Relaxed point defects in Mg4InGa7Te16 (P1)

Each is one defect in a periodic cell, named by the atoms that it adds and removes. Nearby atoms may have rearranged, and its site needn't be the most stable one. Unless it was free, the lattice is the bulk crystal's, which may come from another functional.

One interstitial In atom (Ga14In3Mg8Te32, charge +2, atomic moments summing to 0.6 μB), loosely relaxed in r2SCAN:
57
Lattice="8.7553 -8.7566 -0.0006 -8.7616 -8.7629 -0.0003 -8.7583 -0.0038 -12.0357" pbc="T T T"
Mg -8.725 -17.289 -11.984
Mg -8.731 -8.726 -11.968
In -8.755 -3.015 -11.115
Te -6.702 -13.258 -10.638
Te -10.849 -13.072 -10.615
Te -11.123 -8.904 -10.594
Te -2.361 -8.928 -10.619
Te -15.108 -8.656 -10.614
Te -6.332 -8.647 -10.613
Te -6.348 -4.501 -10.423
Te -11.202 -4.371 -10.409
Ga -6.529 -15.362 -9.025
Ga -10.978 -10.95 -9
Mg -6.549 -10.924 -9.049
Mg -2.218 -6.639 -9.012
Ga -2.358 -10.871 -8.884
Mg -10.968 -6.797 -8.874
Ga -6.52 -6.756 -8.899
Mg -6.414 -2.065 -8.917
Te -0.103 -10.956 -7.469
Te -8.843 -10.913 -7.422
Te 0.119 -6.705 -7.426
Te -4.51 -15.18 -7.334
Te -8.632 -6.727 -7.337
Te -4.454 -6.424 -7.314
Te -4.364 -10.995 -7.241
Te -4.23 -2.251 -7.247
Ga -8.777 -13.193 -6.112
Ga -4.38 -17.439 -6.006
Ga -4.328 -8.675 -5.981
Ga -8.785 -4.43 -6.048
Te -2.305 -13.203 -4.727
Te -6.457 -13.06 -4.725
Te -2.274 -4.522 -4.743
Te -6.46 -4.229 -4.723
Te -6.627 -8.872 -4.635
Te 2.084 -8.873 -4.631
Te -2.079 -8.656 -4.612
Te -10.885 -8.625 -4.647
Mg -2.359 -2.24 -3.184
Ga -2.159 -15.255 -3.107
Ga -6.47 -11.022 -3.05
Ga -2.13 -6.519 -3.066
Mg -2.143 -10.974 -3.021
Ga 2.104 -10.981 -2.96
In -6.597 -6.518 -3.04
In 2.158 -6.547 -2.998
Te 0.03 -1.964 -1.743
Te -0.131 -14.966 -1.453
Te 0.075 -11.062 -1.395
Te -4.47 -10.883 -1.379
Te 4.248 -10.885 -1.409
Te -4.256 -6.683 -1.405
Te 4.527 -6.679 -1.398
Te -0.114 -6.28 -1.366
Ga -4.262 -13.146 -0.054
Ga 4.219 -13.147 -0.079

Te in place of one Mg atom (Ga14In2Mg7Te33, charge +4), loosely relaxed in r2SCAN:
56
Lattice="8.7553 -8.7566 -0.0006 -8.7616 -8.7629 -0.0003 -8.7583 -0.0038 -12.0357" pbc="T T T"
Ga -4.425 -13.111 -12.029
Ga -4.394 -4.349 -11.998
Te -15.088 -8.628 -10.7
Te -6.672 -13.216 -10.635
Te -10.909 -13.048 -10.63
Te -10.823 -8.869 -10.645
Te -6.627 -4.557 -10.607
Te -10.951 -4.202 -10.639
Te -3.153 -8.835 -10.545
Te -6.01 -8.714 -10.283
Mg -10.902 -6.582 -9.084
Ga -6.612 -15.285 -9.018
Ga -10.969 -10.918 -9.046
Mg -2.327 -6.526 -8.953
Mg -6.605 -2.224 -9.036
Ga -2.472 -10.956 -8.948
Mg -6.515 -11.107 -8.807
Ga -6.389 -6.472 -8.823
Te -4.484 -15.268 -7.472
Te -0.213 -10.797 -7.52
Te -8.895 -10.894 -7.382
Te -8.619 -6.683 -7.42
Te 0.06 -6.737 -7.435
Te -4.295 -2.241 -7.413
Te -4.322 -11.102 -7.107
Te -4.415 -6.375 -7.127
Ga -8.832 -4.356 -6.186
Ga -0.035 -4.43 -6.104
Ga -13.106 -8.738 -6.047
Ga -4.355 -8.725 -5.934
Te -6.473 -4.219 -4.867
Te -2.315 -13.221 -4.769
Te -6.468 -13.039 -4.737
Te 2.099 -8.887 -4.688
Te -6.705 -8.869 -4.602
Te -10.832 -8.625 -4.642
Te -2.093 -8.647 -4.581
Te -2.213 -4.45 -4.623
Ga -2.187 -15.229 -3.129
Mg -2.228 -10.992 -3.055
Ga 2.171 -11.041 -3.093
In 2.223 -6.56 -3.07
In -6.447 -6.457 -3.13
Ga -6.509 -11.008 -3.002
Ga -2.114 -6.528 -3.036
Mg -2.253 -2.158 -3.045
Te 0.102 -11.367 -1.529
Te -0.031 -14.85 -1.423
Te -4.483 -10.863 -1.359
Te 4.205 -10.896 -1.446
Te -4.229 -6.648 -1.373
Te 4.529 -6.617 -1.406
Te -0.022 -6.435 -1.386
Te 0.106 -2.496 -1.389
Te -0.037 -17.506 -0.054
Mg 0.291 -8.948 -0.046

Te in place of one Mg atom (Ga14In2Mg7Te33, charge +2), relaxed in r2SCAN:
56
Lattice="8.7553 -8.7566 -0.0006 -8.7616 -8.7629 -0.0003 -8.7583 -0.0038 -12.0357" pbc="T T T"
Ga -4.414 -13.114 -12.015
Mg -8.717 -8.82 -11.964
Ga -4.409 -4.36 -11.992
Te -8.727 -0.049 -12.015
Te -6.647 -13.261 -10.626
Te -10.922 -13.024 -10.615
Te -2.629 -8.855 -10.599
Te -11.124 -8.841 -10.57
Te -6.321 -8.652 -10.568
Te -14.861 -8.649 -10.584
Te -6.641 -4.504 -10.612
Te -10.921 -4.279 -10.628
Ga -6.494 -15.323 -8.987
Ga -2.303 -10.964 -8.992
Ga -11.017 -10.912 -8.997
Mg -6.555 -10.935 -9.019
Mg -10.965 -6.584 -8.975
Ga -6.507 -6.596 -8.987
Mg -2.235 -6.55 -8.979
Mg -6.518 -2.206 -9.006
Te -0.126 -10.855 -7.471
Te -8.871 -10.9 -7.427
Te -8.632 -6.68 -7.405
Te 0.122 -6.717 -7.434
Te -4.475 -15.185 -7.305
Te -4.327 -11.049 -7.297
Te -4.48 -6.433 -7.305
Te -4.288 -2.278 -7.301
Ga -8.78 -13.184 -6.116
Ga -8.781 -4.391 -6.127
Ga -13.102 -8.73 -6.02
Ga -4.362 -8.728 -6.027
Te -6.462 -4.23 -4.757
Te -2.275 -13.194 -4.734
Te -6.458 -13.03 -4.728
Te -2.256 -4.469 -4.713
Te -6.678 -8.883 -4.622
Te 2.118 -8.888 -4.639
Te -2.12 -8.655 -4.64
Te -10.849 -8.635 -4.611
Ga -2.215 -15.238 -3.109
In -6.527 -6.506 -3.07
Ga -2.15 -6.527 -3.097
Mg -2.226 -2.213 -3.059
Ga -6.543 -11.008 -2.993
Mg -2.17 -10.961 -3.035
Ga 2.137 -11 -2.979
In 2.175 -6.552 -3.033
Te -0.113 -14.913 -1.448
Te 0.077 -11.174 -1.431
Te -4.476 -10.894 -1.394
Te 4.255 -10.897 -1.42
Te -4.239 -6.643 -1.396
Te 4.504 -6.641 -1.386
Te -0.113 -6.4 -1.423
Te 0.092 -2.592 -1.443

Te in place of one Mg atom (Ga14In2Mg7Te33, charge +3, atomic moments summing to 0.6 μB), relaxed in r2SCAN:
56
Lattice="8.7553 -8.7566 -0.0006 -8.7616 -8.7629 -0.0003 -8.7583 -0.0038 -12.0357" pbc="T T T"
Ga -4.428 -13.117 -12.022
Mg -8.605 -8.831 -11.959
Ga -4.407 -4.36 -11.987
Te -6.665 -13.245 -10.629
Te -10.919 -13.029 -10.618
Te -11.047 -8.85 -10.609
Te -2.776 -8.838 -10.645
Te -14.968 -8.644 -10.641
Te -6.634 -4.542 -10.598
Te -10.944 -4.253 -10.63
Te -6.157 -8.679 -10.471
Ga -6.534 -15.304 -8.994
Ga -11.005 -10.91 -9.014
Ga -2.348 -10.942 -8.996
Mg -10.948 -6.589 -9.015
Mg -2.268 -6.543 -8.974
Mg -6.544 -2.227 -9.016
Mg -6.526 -10.993 -8.941
Ga -6.447 -6.576 -8.917
Te -0.151 -10.822 -7.491
Te -4.477 -15.216 -7.357
Te -8.877 -10.893 -7.421
Te -8.629 -6.691 -7.413
Te 0.098 -6.731 -7.437
Te -4.293 -2.267 -7.339
Te -4.303 -11.064 -7.237
Te -4.448 -6.422 -7.225
Ga -8.8 -4.378 -6.164
Ga -8.786 -13.187 -6.126
Ga -13.103 -8.736 -6.025
Ga -4.356 -8.736 -5.973
Te -6.472 -4.226 -4.794
Te -2.28 -13.198 -4.737
Te -6.461 -13.026 -4.747
Te 2.105 -8.888 -4.66
Te -2.24 -4.455 -4.691
Te -6.702 -8.888 -4.61
Te -2.101 -8.652 -4.611
Te -10.837 -8.63 -4.621
Ga -2.214 -15.237 -3.115
In -6.508 -6.492 -3.096
Ga -2.146 -6.519 -3.085
In 2.194 -6.547 -3.067
Mg -2.234 -2.196 -3.052
Ga -6.548 -11.022 -2.99
Mg -2.192 -10.966 -3.024
Ga 2.144 -11.011 -3.02
Te -0.096 -14.9 -1.422
Te 0.091 -11.207 -1.444
Te -4.493 -10.894 -1.381
Te 4.236 -10.905 -1.436
Te -4.24 -6.641 -1.395
Te 4.501 -6.628 -1.401
Te -0.077 -6.372 -1.419
Te 0.085 -2.601 -1.386
Te -0.005 -0.034 0

Te in place of one Mg atom (Ga14In2Mg7Te33, charge +1, atomic moments summing to 0.6 μB), relaxed in r2SCAN:
56
Lattice="8.7553 -8.7566 -0.0006 -8.7616 -8.7629 -0.0003 -8.7583 -0.0038 -12.0357" pbc="T T T"
Ga -4.414 -13.11 -12.026
Mg -8.71 -8.857 -11.986
Ga -4.414 -4.344 -12.011
Te -8.705 -0.527 -11.619
Te -6.65 -13.235 -10.639
Te -10.925 -13.004 -10.631
Te -11.076 -8.827 -10.561
Te -2.665 -8.818 -10.561
Te -6.349 -8.632 -10.574
Te -6.642 -4.471 -10.618
Te -10.926 -4.24 -10.632
Te -14.773 -8.59 -10.536
Ga -6.469 -15.289 -8.988
Ga -11.021 -10.906 -8.998
Mg -6.563 -10.917 -9.031
Ga -2.352 -10.918 -8.987
Mg -10.962 -6.554 -8.99
Ga -6.514 -6.573 -9
Mg -2.227 -6.529 -8.988
Mg -6.518 -2.142 -9.027
Te -0.14 -10.83 -7.489
Te -8.873 -10.902 -7.426
Te 0.133 -6.695 -7.447
Te -8.636 -6.634 -7.41
Te -4.459 -15.155 -7.296
Te -4.358 -11.053 -7.281
Te -4.481 -6.422 -7.32
Te -4.29 -2.276 -7.3
Ga -8.775 -13.182 -6.109
Ga -8.781 -4.346 -6.12
Ga -13.107 -8.719 -6.039
Ga -4.371 -8.718 -6.037
Te -2.263 -13.186 -4.72
Te -6.441 -13.042 -4.748
Te -2.127 -8.649 -4.652
Te -2.265 -4.47 -4.725
Te -6.466 -4.231 -4.747
Te -6.674 -8.859 -4.649
Te 2.117 -8.876 -4.646
Te -10.862 -8.62 -4.642
Ga -2.139 -15.24 -3.095
Ga -2.161 -6.525 -3.104
Mg -2.223 -2.189 -3.091
Ga -6.542 -10.991 -3.041
Mg -2.158 -10.952 -3.03
Ga 2.138 -10.991 -2.984
In -6.609 -6.504 -3.036
In 2.174 -6.544 -3.028
Te 0.1 -2.664 -1.585
Te -0.13 -15.13 -1.393
Te 0.088 -11.196 -1.436
Te -4.482 -10.876 -1.415
Te 4.263 -10.888 -1.43
Te -4.258 -6.632 -1.417
Te 4.517 -6.62 -1.405
Te -0.125 -6.46 -1.431

Te in place of one Ga atom (Ga13In2Mg8Te33, charge +3), loosely relaxed in r2SCAN:
56
Lattice="8.7553 -8.7566 -0.0006 -8.7616 -8.7629 -0.0003 -8.7583 -0.0038 -12.0357" pbc="T T T"
Ga -4.375 -4.388 -11.993
Mg -8.69 -8.701 -11.819
Te -7.012 -12.847 -11.217
Te -15.045 -8.605 -10.662
Te -6.644 -4.47 -10.659
Te -10.908 -13.104 -10.575
Te -2.301 -8.832 -10.587
Te -6.269 -8.542 -10.596
Te -11.143 -4.32 -10.611
Te -11.114 -8.915 -10.546
Ga -2.288 -10.924 -9.058
Mg -6.57 -10.823 -9.112
Te -6.69 -15.223 -8.966
Ga -11.007 -10.988 -8.984
Mg -10.99 -6.632 -9.002
Ga -6.51 -6.531 -8.998
Mg -6.554 -2.199 -9.036
Mg -2.303 -6.641 -8.927
Te -8.84 -11.097 -7.452
Te -0.139 -10.913 -7.486
Te -4.333 -11.053 -7.387
Te -8.648 -6.668 -7.436
Te -4.515 -6.405 -7.265
Te -4.328 -2.339 -7.342
Te -4.489 -15.236 -7.179
Te -0.131 -7.007 -6.986
Ga -4.38 -8.747 -6.098
Ga -8.78 -4.406 -6.121
Ga -4.375 -0.12 -5.96
Ga -0.083 -4.497 -5.942
Te -2.3 -13.23 -4.75
Te -6.481 -13.054 -4.687
Te -6.625 -8.94 -4.653
Te -10.831 -8.656 -4.727
Te -2.07 -8.592 -4.676
Te -6.466 -4.258 -4.734
Te 2.097 -8.916 -4.58
Te -2.345 -4.412 -4.643
Ga -2.207 -15.319 -3.149
In -6.602 -6.574 -3.104
Ga -2.178 -6.468 -3.054
Mg -2.081 -11.115 -2.956
Ga 2.374 -11.013 -2.986
In 2.178 -6.545 -2.963
Mg -1.969 -2.161 -3.036
Ga -6.535 -11.009 -2.944
Te -0.154 -15.157 -1.527
Te 4.455 -10.739 -1.468
Te -4.403 -10.881 -1.373
Te 4.53 -6.671 -1.388
Te -4.299 -6.615 -1.415
Te -0.141 -6.416 -1.401
Te 0.203 -2.405 -1.356
Te 0.384 -11.134 -1.25
Ga 4.274 -12.991 -0.173
Mg -8.757 -8.759 -0.042

Te in place of one Ga atom (Ga13In2Mg8Te33, charge +1), relaxed in r2SCAN:
56
Lattice="8.7553 -8.7566 -0.0006 -8.7616 -8.7629 -0.0003 -8.7583 -0.0038 -12.0357" pbc="T T T"
Mg -8.739 -8.813 -11.981
Ga -4.416 -4.341 -12.006
Te -10.846 -4.548 -11.03
Te -2.425 -8.873 -10.661
Te -6.623 -13.228 -10.617
Te -10.919 -13.069 -10.634
Te -11.117 -8.927 -10.59
Te -15.159 -8.64 -10.592
Te -6.359 -8.608 -10.6
Te -6.654 -4.449 -10.61
Mg -6.593 -10.88 -9.06
Mg -10.985 -6.64 -9.072
Ga -6.518 -15.345 -9.023
Te -2.168 -11.102 -8.978
Ga -10.983 -10.965 -8.999
Ga -6.528 -6.567 -9.019
Mg -2.221 -6.58 -8.979
Mg -6.453 -2.136 -9.007
Te -4.468 -15.181 -7.367
Te -8.86 -10.916 -7.41
Te 0.12 -6.678 -7.427
Te -8.664 -6.572 -7.448
Te -4.486 -6.398 -7.344
Te -4.25 -2.292 -7.302
Te -4.488 -10.956 -7.164
Te 0.187 -10.696 -7.115
Ga -13.097 -8.723 -6.072
Ga -0.019 -4.423 -6.07
Ga -8.696 -4.366 -6.016
Ga -4.394 -8.611 -5.95
Te -2.244 -13.193 -4.725
Te -6.475 -13.064 -4.694
Te 2.103 -8.918 -4.681
Te -2.281 -4.471 -4.705
Te -6.399 -4.315 -4.666
Te -6.699 -8.905 -4.649
Te -10.887 -8.637 -4.638
Te -2.139 -8.629 -4.606
Ga -2.178 -15.259 -3.103
Ga -2.189 -6.505 -3.059
Mg -2.163 -2.209 -3.055
Ga -6.598 -11.024 -2.972
Mg -2.166 -10.971 -3.015
Ga 2.14 -11.017 -2.979
In -6.649 -6.594 -3.002
In 2.14 -6.603 -2.999
Te 0.085 -2.38 -1.459
Te -0.175 -15.13 -1.405
Te 0.089 -11.134 -1.436
Te -4.484 -10.889 -1.414
Te 4.272 -10.915 -1.441
Te -4.311 -6.743 -1.411
Te 4.522 -6.631 -1.383
Te -0.141 -6.393 -1.388
Ga -4.481 -4.429 -0.1
Mg -8.71 -8.8 -0.024

Te in place of one In atom (Ga14InMg8Te33, charge +1), relaxed in r2SCAN:
56
Lattice="8.7553 -8.7566 -0.0006 -8.7616 -8.7629 -0.0003 -8.7583 -0.0038 -12.0357" pbc="T T T"
Ga -4.419 -13.098 -12.017
Mg -8.75 -8.795 -11.963
Mg -8.729 -0.05 -11.979
Ga -13.147 -13.046 -11.948
Te -6.655 -13.225 -10.643
Te -10.903 -13.04 -10.583
Te -11.124 -8.881 -10.571
Te -2.352 -8.887 -10.578
Te -15.113 -8.635 -10.611
Te -6.358 -8.607 -10.633
Te -6.653 -4.46 -10.631
Te -10.905 -4.3 -10.649
Mg -6.532 -10.885 -9.07
Ga -6.521 -15.34 -9.048
Ga -10.979 -10.923 -8.982
Ga -2.232 -10.947 -9.001
Mg -10.984 -6.608 -9.011
Ga -6.522 -6.582 -9.032
Mg -2.241 -6.621 -9.003
Mg -6.527 -2.135 -9.035
Te -4.495 -15.171 -7.354
Te -8.82 -10.89 -7.401
Te -0.092 -10.91 -7.413
Te -8.643 -6.682 -7.435
Te 0.117 -6.695 -7.445
Te -4.325 -11.044 -7.326
Te -4.496 -6.431 -7.341
Te -4.285 -2.286 -7.324
Ga -13.112 -8.715 -6.098
Ga -4.368 -8.725 -6.064
Ga -8.762 -4.434 -6.085
Ga -0.06 -4.435 -6.143
Te 2.042 -9.021 -4.815
Te -2.271 -13.208 -4.728
Te -6.471 -13.058 -4.705
Te -6.655 -8.923 -4.661
Te -2.287 -4.44 -4.735
Te -6.447 -4.31 -4.721
Te -10.925 -8.629 -4.625
Te -2.137 -8.636 -4.647
Ga -2.113 -15.24 -3.1
Ga -2.271 -6.501 -3.131
Mg -2.15 -10.966 -3.045
Ga 2.15 -11.048 -2.982
In -6.603 -6.591 -3.009
Mg -2.159 -2.198 -3.039
Ga -6.59 -10.975 -2.923
Te 2.119 -6.621 -2.944
Te -0.117 -15.155 -1.404
Te 0.089 -11.102 -1.444
Te -4.453 -10.864 -1.406
Te 4.277 -10.877 -1.432
Te -4.276 -6.65 -1.371
Te -0.314 -6.308 -1.358
Te 0.088 -2.384 -1.437
Te 4.71 -6.585 -1.256

Mg in place of one Te atom (Ga14In2Mg9Te31, charge +2), relaxed in r2SCAN:
56
Lattice="8.7553 -8.7566 -0.0006 -8.7616 -8.7629 -0.0003 -8.7583 -0.0038 -12.0357" pbc="T T T"
Mg -8.703 -8.807 -11.968
Mg -8.716 -0.551 -11.624
Te -10.874 -13.205 -10.69
Te -11.111 -8.943 -10.673
Te -6.312 -8.638 -10.663
Te -6.607 -4.499 -10.667
Te -6.496 -13.241 -10.561
Te -2.406 -8.904 -10.575
Te -15.059 -8.658 -10.642
Te -10.887 -4.277 -10.595
Ga -10.892 -10.935 -9.056
Mg -10.964 -6.66 -9.081
Ga -6.502 -6.611 -9.055
Ga -6.541 -15.446 -8.986
Mg -6.509 -10.826 -9.012
Mg -6.464 -2.198 -9.041
Ga -2.281 -10.954 -8.944
Mg -2.223 -6.706 -8.935
Te -8.634 -6.727 -7.486
Te -4.459 -15.244 -7.387
Te -8.819 -10.907 -7.428
Te -0.068 -10.93 -7.44
Te 0.126 -6.697 -7.397
Te -4.502 -6.424 -7.355
Te -4.203 -2.386 -7.394
Te -4.343 -11.004 -7.259
Ga -13.092 -8.81 -6.167
Ga -8.657 -4.47 -6.155
Ga -8.757 -13.18 -6.073
Ga -4.48 -8.66 -5.955
Te -2.217 -13.164 -4.78
Te -6.437 -13.037 -4.723
Te 2.161 -8.951 -4.734
Te -10.845 -8.671 -4.728
Te -2.164 -8.612 -4.693
Te -6.449 -4.469 -4.667
Te -2.267 -4.464 -4.744
Te -6.71 -8.756 -4.453
Ga -2.673 -15.273 -3.457
Ga 2.265 -11.096 -3.139
Mg -2.279 -10.903 -3.118
In 2.091 -6.602 -3.102
Ga -2.199 -6.511 -3.111
Mg -2.19 -2.22 -3.064
Ga -6.619 -10.979 -3.001
In -7.067 -6.462 -2.515
Te 0.09 -11.047 -1.641
Te -0.144 -6.453 -1.452
Te 0.061 -2.452 -1.503
Te -4.49 -10.916 -1.423
Te 4.262 -10.887 -1.44
Te 4.481 -6.738 -1.418
Te -4.266 -6.636 -1.433
Mg 0.198 -13.543 -0.429
Ga -4.278 -4.388 -0.071
Ga 4.345 -4.396 -0.061

Mg in place of one Te atom (Ga14In2Mg9Te31, charge +4), loosely relaxed in r2SCAN:
56
Lattice="8.7553 -8.7566 -0.0006 -8.7616 -8.7629 -0.0003 -8.7583 -0.0038 -12.0357" pbc="T T T"
Mg -8.782 -8.837 -11.956
Te -15.2 -8.481 -10.799
Te -6.657 -13.202 -10.659
Te -10.89 -13.053 -10.662
Te -2.374 -8.746 -10.666
Te -10.937 -4.27 -10.695
Te -6.381 -8.621 -10.612
Te -6.613 -4.435 -10.62
Te -11.174 -8.937 -10.523
Mg -5.311 -2.001 -9.949
Ga -2.841 -10.865 -9.445
Ga -6.401 -15.318 -9.133
Mg -6.576 -10.897 -9.056
Mg -11.061 -6.585 -9.03
Ga -6.461 -6.565 -9.049
Mg -2.393 -6.529 -9.042
Ga -10.906 -10.997 -8.943
Te 0.085 -6.434 -7.647
Te -8.652 -6.753 -7.53
Te -8.811 -10.855 -7.366
Te -4.312 -2.359 -7.382
Te -4.52 -15.198 -7.326
Te -4.278 -11.115 -7.332
Te -4.52 -6.43 -7.27
Ga -13 -8.789 -6.192
Ga -4.471 -8.766 -6.117
Ga -8.736 -13.082 -6.001
Mg -0.015 -8.378 -5.793
Ga -8.723 -5.046 -5.654
Te -2.278 -4.523 -4.769
Te -2.311 -13.312 -4.728
Te -6.414 -13.05 -4.701
Te -10.844 -8.725 -4.691
Te -6.417 -4.354 -4.679
Te -6.68 -8.953 -4.628
Te 2.313 -8.959 -4.512
Te -2.336 -8.773 -4.449
Ga -2.207 -15.416 -3.088
Mg -2.163 -2.276 -3.072
Ga -2.159 -6.444 -3.015
Mg -2.151 -11.186 -2.896
Ga 2.084 -11.165 -2.859
Ga -6.646 -11.049 -2.934
In -6.565 -6.681 -2.94
In 2.185 -6.497 -2.941
Te -0.168 -15.201 -1.453
Te 4.274 -10.954 -1.454
Te -4.506 -10.996 -1.38
Te 4.505 -6.78 -1.364
Te -0.121 -6.438 -1.389
Te 0.049 -2.499 -1.436
Te 0.067 -11.222 -1.319
Te -4.214 -6.74 -1.348
Mg -0.031 -0.125 -0.089
Ga 4.306 -13.165 -0.04
Ga 4.353 -4.489 0.001

Mg in place of one Te atom (Ga14In2Mg9Te31, charge -2), relaxed in r2SCAN:
56
Lattice="8.7553 -8.7566 -0.0006 -8.7616 -8.7629 -0.0003 -8.7583 -0.0038 -12.0357" pbc="T T T"
Mg -8.755 -8.949 -11.996
Te -2.294 -8.848 -10.696
Te -10.92 -4.313 -10.667
Te -6.586 -13.255 -10.596
Te -11.02 -13.079 -10.57
Te -11.113 -8.906 -10.589
Te -15.114 -8.663 -10.592
Te -6.386 -8.68 -10.633
Te -6.67 -4.479 -10.642
Ga -2.255 -10.904 -9.108
Ga -6.57 -6.614 -9.052
Ga -6.512 -15.42 -8.995
Ga -11.014 -10.912 -8.952
Mg -6.556 -10.89 -9.007
Mg -2.242 -6.694 -9.022
Mg -11.008 -6.609 -9.028
Mg -6.534 -2.165 -9.04
Te -0.115 -10.871 -7.514
Te -4.293 -11.034 -7.387
Te -8.859 -10.906 -7.401
Te 0.095 -6.658 -7.428
Te -8.677 -6.644 -7.448
Te -4.504 -6.495 -7.382
Te -4.497 -15.251 -7.316
Te -4.323 -2.332 -7.305
Ga -0.058 -13.094 -6.113
Ga -4.397 -8.767 -6.026
Ga -0.038 -4.412 -6.044
Ga -4.327 -0.027 -5.974
Te -2.313 -13.248 -4.815
Te -6.514 -4.375 -4.773
Te -6.523 -13.062 -4.655
Te -2.128 -8.657 -4.651
Te -6.613 -8.868 -4.622
Te 2.088 -8.933 -4.631
Te -10.927 -8.589 -4.556
Te -2.262 -4.469 -4.638
Mg -2.263 -11.048 -3.172
Ga 2.18 -11.14 -3.097
Ga -6.629 -10.948 -3.009
Ga -2.191 -6.558 -3.032
In 2.226 -6.617 -2.954
Mg -2.151 -2.141 -3.046
Ga -1.522 -15.104 -2.899
In -7.326 -6.59 -2.706
Te 0.032 -11.312 -1.544
Te -4.271 -6.689 -1.451
Te 4.587 -6.623 -1.463
Te 4.235 -10.959 -1.449
Te -4.49 -10.922 -1.435
Te -0.11 -6.539 -1.414
Te 0.093 -2.003 -1.428
Mg -0.157 -14.086 -0.393
Mg 0.079 -17.037 -0.057
Ga -4.354 -4.473 -0.083
Ga 4.276 -4.437 -0.072

Mg in place of one Te atom (Ga14In2Mg9Te31, charge -1, atomic moments summing to 0.4 μB), relaxed in r2SCAN:
56
Lattice="8.7553 -8.7566 -0.0006 -8.7616 -8.7629 -0.0003 -8.7583 -0.0038 -12.0357" pbc="T T T"
Mg -8.746 -8.897 -12.029
Te -6.633 -13.299 -10.661
Te -2.32 -8.87 -10.661
Te -11.007 -13.131 -10.647
Te -11.114 -8.909 -10.635
Te -15.108 -8.681 -10.593
Te -6.393 -8.671 -10.641
Te -6.693 -4.461 -10.602
Te -10.932 -4.294 -10.634
Mg -6.558 -10.91 -9.058
Ga -6.514 -15.427 -9.004
Ga -10.971 -10.92 -9.024
Ga -2.252 -10.914 -9.04
Mg -2.254 -6.694 -9.013
Mg -10.999 -6.625 -9.039
Ga -6.58 -6.619 -9.048
Mg -6.527 -2.162 -8.981
Te -4.335 -11.024 -7.365
Te -8.853 -10.913 -7.44
Te -0.117 -10.924 -7.438
Te -8.684 -6.688 -7.44
Te 0.095 -6.671 -7.44
Te -4.519 -6.459 -7.385
Te -4.484 -15.209 -7.334
Te -4.232 -2.283 -7.321
Ga -8.809 -4.42 -6.058
Ga -0.034 -4.416 -6.078
Ga -13.008 -8.727 -5.971
Ga -4.443 -8.725 -6.03
Te -2.326 -13.287 -4.769
Te -6.5 -13.025 -4.71
Te 2.139 -8.939 -4.674
Te -2.16 -8.642 -4.679
Te -2.274 -4.45 -4.69
Te -6.486 -4.413 -4.741
Te -6.649 -8.81 -4.567
Te -10.871 -8.537 -4.468
Mg -2.267 -11.031 -3.195
Ga 2.191 -11.133 -3.105
In 2.173 -6.586 -3.057
Ga -2.167 -6.53 -3.09
Ga -6.64 -10.95 -3.009
Mg -2.149 -2.157 -3.045
Ga -1.833 -15.081 -2.714
In -6.969 -6.558 -2.567
Te 0.035 -11.264 -1.573
Te -4.497 -10.932 -1.451
Te 4.239 -10.947 -1.452
Te -0.107 -6.487 -1.461
Te -4.171 -6.701 -1.393
Te 4.426 -6.66 -1.408
Te 0.089 -2.111 -1.416
Mg -0.154 -14.074 -0.59
Ga -4.352 -4.44 -0.066
Ga 4.227 -4.42 -0.056
Mg 0.061 -17.202 -0.008

Ga in place of one Te atom (Ga15In2Mg8Te31, charge +1), loosely relaxed in r2SCAN:
56
Lattice="8.7553 -8.7566 -0.0006 -8.7616 -8.7629 -0.0003 -8.7583 -0.0038 -12.0357" pbc="T T T"
Ga -4.422 -13.135 -12.022
Mg -8.725 -9.029 -11.971
Ga -4.459 -4.335 -11.963
Mg -8.695 -0.588 -11.531
Te -6.681 -13.31 -10.656
Te -10.924 -13.071 -10.638
Te -11.095 -8.904 -10.635
Te -2.41 -8.857 -10.578
Te -15.045 -8.657 -10.567
Te -6.369 -8.705 -10.631
Te -6.667 -4.452 -10.551
Te -10.942 -4.261 -10.619
Ga -6.514 -15.367 -8.97
Mg -6.538 -10.968 -9.045
Ga -10.942 -10.921 -9.019
Ga -2.309 -10.932 -8.974
Mg -10.96 -6.619 -9.049
Ga -6.551 -6.644 -9.048
Mg -2.199 -6.601 -8.982
Mg -6.435 -2.152 -8.923
Te -8.827 -10.88 -7.414
Te -0.111 -10.885 -7.449
Te -8.649 -6.714 -7.438
Te 0.125 -6.677 -7.385
Te -4.502 -6.468 -7.388
Te -4.437 -15.158 -7.338
Te -4.344 -11.053 -7.287
Te -4.162 -2.221 -7.273
Ga -8.683 -4.42 -6.164
Ga -8.77 -13.156 -6.077
Ga -4.26 -17.416 -5.984
Ga -4.43 -8.717 -6.027
Te -6.302 -4.244 -4.922
Te -2.188 -13.246 -4.76
Te -6.464 -13.006 -4.694
Te 2.155 -8.867 -4.666
Te -2.156 -8.628 -4.679
Te -2.256 -4.456 -4.69
Te -6.675 -8.794 -4.553
Te -10.842 -8.53 -4.449
Mg -2.27 -10.972 -3.164
Ga 2.231 -11.072 -3.133
Ga -2.173 -6.529 -3.091
Ga -6.598 -10.953 -2.959
In 2.105 -6.529 -3.029
In -6.601 -6.35 -2.96
Mg -2.188 -2.19 -3.009
Ga -2.302 -15.15 -2.867
Ga -0.183 -14.233 -1.983
Te 0.063 -11.453 -1.636
Te 0.084 -2.462 -1.457
Te -4.471 -10.895 -1.408
Te 4.226 -10.906 -1.424
Te -4.243 -6.645 -1.395
Te -0.156 -6.627 -1.408
Te 4.362 -6.635 -1.3
